Relaxed crystal structures

Li2HgGeO4 (Pmn21), relaxed in HSE06:
{"group": "Pmn2_1", "cell": {"a": 6.688, "b": 5.467, "c": 5.221}, "sites": [["Li", "4b", 0.2511, 0.3274, 0.99], ["Hg", "2a", 0.5, 0.8052, 0.9875], ["Ge", "2a", 0, 0.8151, -0.0023], ["O", "4b", 0.2086, 0.6636, 0.8656], ["O", "2a", 0, 0.1289, 0.9192], ["O", "2a", 0.5, 0.2089, 0.8324]]}

Li2HgSiO4 (I-42m), relaxed in HSE06:
{"group": "I-42m", "cell": {"a": 4.68, "c": 8.145}, "sites": [["Li", "4d", 0, 0.5, 0.25], ["Hg", "2a", 0, 0, 0], ["Si", "2b", 0, 0, 0.5], ["O", "8i", 0.1971, 0.1971, 0.3781]]}

Li2HgSiO4 (Pmn21), relaxed in HSE06:
{"group": "Pmn2_1", "cell": {"a": 6.529, "b": 5.358, "c": 5.136}, "sites": [["Li", "4b", 0.2507, 0.3267, 0.99], ["Hg", "2a", 0.5, 0.8119, 0.9882], ["Si", "2a", 0, 0.8131, 0.9977], ["O", "4b", 0.1993, 0.671, 0.8709], ["O", "2a", 0, 0.1118, 0.9252], ["O", "2a", 0.5, 0.2154, 0.8137]]}
